Relaxed structures from a DFT study of C on In's site at the P core of the 30° Shockley partial in InP (F-43m)

They can include metastable forms and reference structures, such as a clean host or a free molecule. Learned potentials proposed many of the starting structures, and made any amorphous part.

The defect in the dipole's cell (CIn287P288, net moment 1 μB), relaxed in r2SCAN:
576
Lattice="22.3452 -20.4671 0.9988 21.172 20.4671 -0.9253 0 0 16.707" pbc="T T T"
P 13.005 9.76 -0.406
In 27.548 7.227 -0.255
P 27.517 9.787 -0.256
In 15.432 10.615 -0.275
In 29.91 10.664 -0.335
P 17.891 6.395 -0.233
P 25.142 6.376 -0.197
In 20.313 7.232 -0.192
P 20.288 9.786 -0.208
In 22.703 10.633 -0.201
P 15.469 13.179 -0.249
P 22.713 13.191 -0.161
In 17.893 14.036 -0.171
In 25.121 14.043 -0.194
In 25.214 3.818 -0.136
P 17.973 16.595 -0.077
P 25.164 16.6 -0.109
In 20.398 17.467 -0.055
In 22.917 0.413 0.028
P 20.506 -0.431 0.057
In 15.718 0.52 0.145
P 18.282 -3.823 0.231
In 20.691 -2.983 0.186
In 27.997 -2.983 0.235
P 13.194 -0.17 0.337
P 15.944 -7.211 0.373
P 30.534 -7.243 0.392
P 32.979 -3.748 0.368
In 13.455 -2.844 0.438
In 11.173 -6.524 0.51
In 32.952 -6.33 0.483
P 11.202 -3.99 0.508
P 8.741 -7.255 0.623
In 6.389 -3.015 0.743
In 35.42 -2.931 0.849
P 6.502 -0.45 0.87
In 4.138 0.458 1.007
P 42.975 -0.441 1.102
In 40.577 0.424 1.169
P 4.419 3.001 1.24
P 35.622 -0.397 1.28
C 11.896 0.656 1.343
In 6.855 3.852 1.273
P 10.318 -0.296 1.421
P 6.924 6.399 1.407
In 35.925 3.888 1.52
P 11.875 2.477 1.579
P 35.967 6.442 1.561
In 9.379 7.162 1.611
P 33.52 3.127 1.689
In 31.144 7.294 1.704
P 31.129 9.843 1.733
In 11.797 10.655 1.661
In 14.267 3.659 1.836
P 14.191 6.252 1.755
P 28.761 6.389 1.826
In 16.621 7.162 1.848
P 16.634 9.734 1.82
In 26.331 10.661 1.839
In 28.823 3.826 1.886
P 21.526 6.379 1.901
In 23.939 7.234 1.892
P 23.921 9.796 1.881
In 19.056 10.607 1.879
P 19.09 13.172 1.918
P 26.354 13.229 1.876
In 21.506 14.037 1.935
P 31.263 -0.457 1.976
P 19.174 2.973 1.951
P 26.424 2.968 1.955
In 21.589 3.821 1.968
P 21.579 16.598 2.028
In 23.993 17.467 2.002
P 24.163 -0.441 2.11
In 19.289 0.42 2.14
In 26.567 0.413 2.07
P 16.873 -0.417 2.223
P 19.533 -17.482 2.3
In 21.939 -16.619 2.25
P 22.005 -14.06 2.338
In 24.419 -13.209 2.339
In 21.991 -6.39 2.348
P 21.922 -3.835 2.275
In 17.07 -2.971 2.315
In 24.336 -2.992 2.275
In 33.508 0.658 2.331
In 17.196 -13.185 2.402
P 24.443 -10.651 2.375
P 17.196 -10.629 2.434
In 19.606 -9.788 2.384
In 26.865 -9.807 2.415
P 19.578 -7.232 2.374
P 26.856 -7.249 2.387
P 29.234 -3.846 2.357
In 31.653 -2.956 2.392
In 14.738 -6.356 2.465
In 29.281 -6.405 2.459
P 14.671 -3.798 2.47
In 10.124 -2.898 2.511
P 31.736 -10.722 2.557
In 12.372 -9.802 2.573
P 12.353 -7.248 2.622
P 34.166 -7.235 2.598
In 7.588 -6.349 2.721
In 36.6 -6.408 2.826
P 7.689 -3.769 2.773
In 7.92 0.507 2.765
P 36.663 -3.847 2.918
In 39.11 -3.011 3.017
P 3.006 -0.439 3.094
P 39.375 -0.46 3.237
In 0.61 0.436 3.156
In 36.982 0.373 3.35
P 8.137 2.974 3.357
P 37.098 2.959 3.572
In 10.649 3.51 3.702
P 10.622 6.152 3.668
In 34.77 7.275 3.666
In 32.377 3.987 3.805
P 32.341 6.517 3.795
In 12.995 7.164 3.819
P 13.005 9.745 3.76
In 29.923 10.672 3.83
P 17.874 6.35 3.945
In 27.553 7.241 3.915
P 27.525 9.8 3.918
In 15.426 10.614 3.895
P 15.456 13.181 3.924
P 15.509 2.906 3.971
P 30.033 2.966 3.961
In 17.925 3.79 4.023
In 25.212 3.821 4.035
P 25.149 6.38 3.976
In 20.294 7.212 3.98
P 20.285 9.772 3.965
In 22.701 10.633 3.97
P 22.728 13.196 4.009
In 17.881 14.033 4.006
In 25.139 14.062 3.974
In 30.119 0.385 4.103
P 22.809 2.969 4.062
P 17.95 16.593 4.11
P 25.226 16.626 4.054
In 20.372 17.463 4.122
P 13.072 -0.47 4.242
P 27.727 -0.455 4.195
P 20.555 -0.436 4.206
In 22.953 0.416 4.187
P 23.138 -17.473 4.336
In 25.557 -16.612 4.337
In 15.488 0.343 4.277
In 18.317 -16.626 4.397
P 25.628 -14.055 4.431
In 20.793 -13.206 4.432
P 23.203 -7.241 4.444
P 18.301 -3.831 4.396
P 25.56 -3.846 4.382
In 20.704 -2.988 4.356
In 27.982 -2.998 4.419
P 18.385 -14.061 4.477
In 28.052 -13.209 4.49
P 20.808 -10.646 4.471
P 28.091 -10.648 4.513
In 15.995 -9.785 4.533
In 23.223 -9.798 4.46
P 15.964 -7.232 4.529
In 18.368 -6.384 4.464
In 25.624 -6.402 4.464
P 32.991 -3.738 4.541
P 13.597 -10.647 4.626
In 30.527 -9.817 4.621
P 30.536 -7.24 4.565
In 13.516 -2.912 4.601
In 11.114 -6.332 4.681
In 32.955 -6.323 4.655
P 11.094 -3.746 4.721
P 8.737 -7.239 4.799
In 6.473 -2.967 4.889
In 35.459 -2.974 5.018
P 6.8 -0.411 4.958
In 4.333 0.429 5.125
In 33.592 0.651 5.131
P 42.895 -0.443 5.282
In 40.501 0.43 5.369
P 4.454 2.983 5.405
P 35.841 -0.474 5.483
In 6.886 3.823 5.467
P 6.941 6.38 5.567
In 35.95 3.896 5.677
P 35.974 6.446 5.743
In 9.4 7.131 5.728
In 11.798 10.652 5.824
P 11.863 2.808 5.917
P 33.563 3.103 5.862
P 14.231 6.343 5.936
In 31.135 7.3 5.9
P 31.123 9.845 5.911
In 14.266 3.777 6.016
In 28.81 3.829 6.028
P 28.753 6.391 5.997
In 16.655 7.206 6.021
P 16.651 9.768 5.992
In 26.308 10.623 6.015
P 19.18 2.967 6.122
P 26.413 2.967 6.128
In 21.591 3.816 6.14
P 21.52 6.372 6.073
In 23.932 7.218 6.063
P 23.9 9.775 6.056
In 19.072 10.622 6.051
P 19.101 13.183 6.087
P 26.301 13.178 6.057
In 21.516 14.045 6.101
In 24.001 17.481 6.148
P 31.466 -0.385 6.18
P 21.588 16.605 6.187
P 16.944 -0.444 6.285
P 24.136 -0.445 6.3
In 19.334 0.416 6.272
In 26.53 0.411 6.269
In 21.923 -16.613 6.428
P 19.513 -17.476 6.477
P 21.997 -14.054 6.516
In 24.411 -13.197 6.517
In 21.986 -6.39 6.53
P 21.916 -3.835 6.459
P 29.258 -3.822 6.529
In 17.106 -2.986 6.492
In 24.33 -2.995 6.456
In 12.191 0.285 6.501
In 17.202 -13.183 6.579
P 17.196 -10.628 6.62
P 24.442 -10.639 6.551
In 19.605 -9.787 6.566
In 26.865 -9.796 6.592
P 19.573 -7.231 6.557
P 26.863 -7.236 6.564
In 14.761 -6.426 6.636
In 29.292 -6.386 6.631
P 14.734 -3.885 6.608
In 31.681 -2.911 6.566
P 31.744 -10.743 6.708
In 12.37 -9.82 6.707
P 12.356 -7.272 6.705
P 34.164 -7.237 6.769
In 7.528 -6.439 6.907
In 9.933 -3.087 6.928
In 36.597 -6.412 7.011
P 7.533 -3.894 6.992
P 36.65 -3.852 7.124
In 39.089 -2.996 7.203
P 3.025 -0.423 7.173
In 7.716 0.438 7.215
In 0.623 0.436 7.268
P 39.315 -0.442 7.457
In 36.922 0.454 7.604
P 8.097 2.962 7.568
P 9.966 -0.62 7.746
P 37.098 3.011 7.763
In 34.756 7.281 7.844
In 10.572 3.725 7.896
P 10.585 6.304 7.882
P 13.01 9.783 7.938
In 32.361 3.901 7.953
P 32.347 6.457 7.961
In 13.001 7.21 7.996
In 29.905 10.644 8.012
P 15.554 2.962 8.13
P 29.995 2.997 8.127
P 17.894 6.383 8.121
In 27.545 7.216 8.096
P 20.285 9.78 8.143
P 27.511 9.773 8.095
In 15.438 10.628 8.072
In 22.698 10.627 8.149
P 15.472 13.189 8.1
In 30.17 0.447 8.211
P 22.805 2.965 8.241
In 17.963 3.83 8.192
In 25.212 3.815 8.215
P 25.138 6.371 8.154
In 20.312 7.224 8.158
P 22.701 13.185 8.189
In 17.896 14.042 8.177
In 25.106 14.037 8.153
P 25.135 16.592 8.236
P 27.773 -0.439 8.346
P 17.972 16.6 8.272
In 20.396 17.47 8.291
P 20.525 -0.433 8.398
In 15.864 0.427 8.404
In 22.93 0.411 8.379
P 23.142 -17.474 8.498
In 25.562 -16.612 8.492
In 20.703 -2.983 8.542
P 13.535 -0.498 8.527
In 18.327 -16.61 8.584
P 25.636 -14.055 8.592
In 20.794 -13.198 8.614
In 23.225 -9.792 8.641
P 23.207 -7.234 8.624
In 25.628 -6.393 8.641
P 18.301 -3.835 8.592
P 25.568 -3.836 8.559
In 27.993 -2.985 8.588
P 18.385 -14.047 8.663
In 28.066 -13.218 8.652
P 28.094 -10.656 8.682
P 20.81 -10.638 8.652
In 15.984 -9.8 8.723
P 15.957 -7.247 8.732
P 30.536 -7.248 8.733
In 18.361 -6.39 8.65
P 32.979 -3.747 8.718
In 13.56 -3.043 8.699
P 13.57 -10.629 8.805
In 30.53 -9.827 8.776
In 11.177 -6.567 8.846
In 32.953 -6.329 8.828
P 11.231 -4.053 8.856
P 8.736 -7.282 8.973
In 6.351 -3.003 9.083
In 35.421 -2.929 9.2
P 6.402 -0.439 9.202
In 4.069 0.471 9.337
P 42.97 -0.438 9.445
In 40.573 0.426 9.516
P 35.625 -0.396 9.634
P 4.408 3.006 9.591
In 6.859 3.836 9.64
P 6.923 6.392 9.759
In 35.925 3.891 9.875
P 35.964 6.444 9.919
In 9.361 7.209 9.935
P 9.98 -0.641 9.988
P 11.895 2.927 10.038
P 33.519 3.129 10.044
In 11.8 10.674 10.006
P 14.247 6.383 10.105
In 31.141 7.285 10.057
P 31.126 9.831 10.085
In 14.306 3.827 10.175
In 28.821 3.821 10.24
P 28.757 6.383 10.18
In 16.671 7.23 10.197
In 23.936 7.221 10.244
P 16.657 9.787 10.172
P 23.903 9.778 10.234
In 19.077 10.633 10.231
In 26.311 10.625 10.191
P 26.305 13.182 10.227
P 31.264 -0.457 10.331
P 19.181 2.974 10.303
P 26.421 2.965 10.309
In 21.593 3.821 10.319
P 21.524 6.376 10.254
P 19.095 13.191 10.271
In 21.509 14.045 10.287
In 23.978 17.469 10.348
In 26.56 0.409 10.429
P 21.569 16.603 10.379
P 24.153 -0.44 10.477
In 12.238 0.424 10.481
In 19.351 0.425 10.5
In 21.935 -16.615 10.599
P 21.919 -3.831 10.642
In 24.334 -2.991 10.634
P 16.955 -0.427 10.562
P 19.529 -17.48 10.651
P 22.005 -14.057 10.689
In 24.422 -13.207 10.688
P 24.445 -10.648 10.726
In 19.602 -9.784 10.746
P 19.572 -7.227 10.742
P 26.857 -7.247 10.738
In 21.987 -6.387 10.709
P 29.235 -3.849 10.708
In 17.104 -2.979 10.681
In 31.654 -2.956 10.744
In 33.51 0.66 10.685
In 17.194 -13.179 10.766
P 17.19 -10.622 10.812
In 26.868 -9.805 10.764
In 14.754 -6.409 10.831
In 29.285 -6.409 10.805
P 14.715 -3.856 10.814
In 9.966 -3.104 10.831
P 31.732 -10.686 10.899
In 12.371 -9.822 10.926
P 34.169 -7.218 10.948
P 12.357 -7.273 10.97
In 7.532 -6.436 11.067
P 7.561 -3.884 11.122
In 7.831 0.43 11.133
In 36.604 -6.398 11.176
P 36.667 -3.839 11.271
In 39.115 -3.006 11.37
P 2.976 -0.438 11.442
In 0.588 0.437 11.509
P 39.382 -0.457 11.593
In 36.987 0.374 11.705
P 8.132 2.932 11.709
P 37.099 2.96 11.927
In 10.581 3.754 12.04
In 34.77 7.28 12.027
P 10.583 6.327 12.052
P 13.01 9.794 12.116
In 32.377 3.989 12.161
P 32.341 6.52 12.152
In 13.003 7.224 12.168
In 29.923 10.656 12.185
P 15.527 2.975 12.305
P 30.033 2.967 12.317
P 17.89 6.378 12.298
P 25.147 6.376 12.331
In 20.31 7.224 12.337
In 27.553 7.234 12.27
P 20.288 9.782 12.321
P 27.522 9.791 12.271
In 15.436 10.641 12.25
In 22.703 10.633 12.327
P 15.462 13.203 12.28
In 25.126 14.05 12.329
P 22.808 2.968 12.416
In 17.953 3.823 12.372
In 25.213 3.818 12.39
P 22.717 13.193 12.365
In 17.888 14.045 12.363
P 25.191 16.613 12.408
In 30.119 0.385 12.458
P 17.955 16.602 12.467
In 20.377 17.467 12.482
P 27.728 -0.457 12.551
P 20.538 -0.429 12.605
In 15.674 0.436 12.603
In 22.945 0.415 12.561
P 23.128 -17.472 12.686
In 25.545 -16.608 12.683
P 25.562 -3.846 12.739
In 20.704 -2.981 12.726
P 13.249 -0.446 12.683
In 18.318 -16.626 12.752
P 18.388 -14.061 12.835
P 25.629 -14.052 12.782
In 20.796 -13.207 12.787
In 28.053 -13.205 12.839
P 20.811 -10.646 12.827
In 23.227 -9.799 12.814
P 23.207 -7.241 12.8
In 18.362 -6.376 12.834
In 25.628 -6.401 12.818
P 18.295 -3.819 12.783
In 27.985 -3.001 12.773
P 28.093 -10.644 12.865
In 15.988 -9.762 12.913
P 15.949 -7.2 12.938
P 30.539 -7.232 12.919
P 32.994 -3.734 12.895
In 13.479 -2.993 12.871
P 13.595 -10.64 12.991
In 30.525 -9.806 12.975
In 11.113 -6.365 13.027
In 32.959 -6.319 13.011
P 11.062 -3.777 13.036
P 8.731 -7.257 13.146
In 6.43 -3 13.245
P 6.726 -0.44 13.316
In 35.462 -2.972 13.373
In 4.288 0.43 13.475
In 33.595 0.653 13.485
P 42.904 -0.44 13.652
In 40.508 0.427 13.73
P 35.844 -0.473 13.837
P 4.437 2.983 13.752
In 6.869 3.823 13.782
P 6.93 6.381 13.923
In 35.952 3.898 14.033
P 35.975 6.449 14.099
In 9.367 7.187 14.127
P 11.837 2.924 14.206
P 33.564 3.105 14.217
In 11.799 10.661 14.192
In 14.266 3.822 14.347
P 14.231 6.378 14.281
In 31.138 7.309 14.258
P 16.653 9.782 14.346
P 31.128 9.856 14.272
In 28.812 3.833 14.384
P 21.521 6.373 14.432
P 28.756 6.396 14.355
In 16.662 7.223 14.37
In 23.935 7.219 14.419
P 23.903 9.777 14.412
In 19.076 10.63 14.406
In 26.311 10.623 14.368
P 19.103 13.189 14.444
P 26.303 13.179 14.41
P 31.47 -0.384 14.533
P 19.181 2.975 14.475
P 26.415 2.969 14.484
In 21.597 3.817 14.495
In 21.519 14.048 14.461
P 21.592 16.607 14.549
In 24.006 17.479 14.515
In 26.531 0.413 14.626
P 16.851 -0.406 14.736
P 24.137 -0.445 14.664
In 19.285 0.425 14.668
P 19.515 -17.48 14.831
In 21.924 -16.616 14.783
P 21.919 -3.836 14.82
In 24.333 -2.995 14.813
In 12.087 0.443 14.771
P 22.001 -14.057 14.87
In 17.203 -13.18 14.935
In 24.415 -13.2 14.871
P 24.447 -10.642 14.905
In 19.609 -9.786 14.921
In 26.869 -9.796 14.946
P 19.577 -7.23 14.916
P 26.867 -7.236 14.917
In 21.99 -6.391 14.886
P 29.262 -3.822 14.884
In 17.069 -2.958 14.855
In 31.685 -2.91 14.922
P 17.199 -10.623 14.982
In 29.296 -6.386 14.989
In 14.728 -6.315 15.026
P 14.646 -3.729 15.02
P 31.734 -10.703 15.085
In 12.373 -9.796 15.071
P 12.351 -7.239 15.076
P 34.165 -7.23 15.13
In 9.93 -3.094 15.245
In 7.531 -6.446 15.253
P 7.534 -3.898 15.335
In 36.599 -6.408 15.371
P 36.652 -3.849 15.481
In 7.683 0.458 15.525
In 39.092 -2.996 15.561
P 3.05 -0.426 15.558
In 0.641 0.432 15.642
P 39.319 -0.443 15.816
P 9.963 -0.587 15.918
P 8.067 2.967 15.9
In 36.924 0.452 15.959
P 37.1 3.009 16.116
In 10.54 3.685 16.243
P 10.578 6.271 16.249
In 34.759 7.29 16.198
In 32.364 3.907 16.307
P 32.351 6.463 16.316
In 12.993 7.182 16.363
P 15.561 3.023 16.458
P 29.997 3.001 16.481
In 17.984 3.85 16.547
In 30.175 0.451 16.563
P 22.805 2.968 16.597
P 27.78 -0.438 16.697
In 25.563 -16.617 16.848
P 23.143 -17.476 16.855
In 18.33 -16.616 16.938
P 25.575 -3.838 16.912
P 18.391 -14.054 17.012
P 25.633 -14.06 16.951
In 20.798 -13.203 16.966
In 28.058 -13.217 17.008
P 28.092 -10.655 17.04
P 20.817 -10.644 17.002
In 23.231 -9.796 16.993
P 23.214 -7.239 16.975
In 18.357 -6.379 17.001
In 25.633 -6.395 16.994
In 15.977 -9.772 17.07
P 13.571 -10.617 17.162
In 30.525 -9.819 17.157
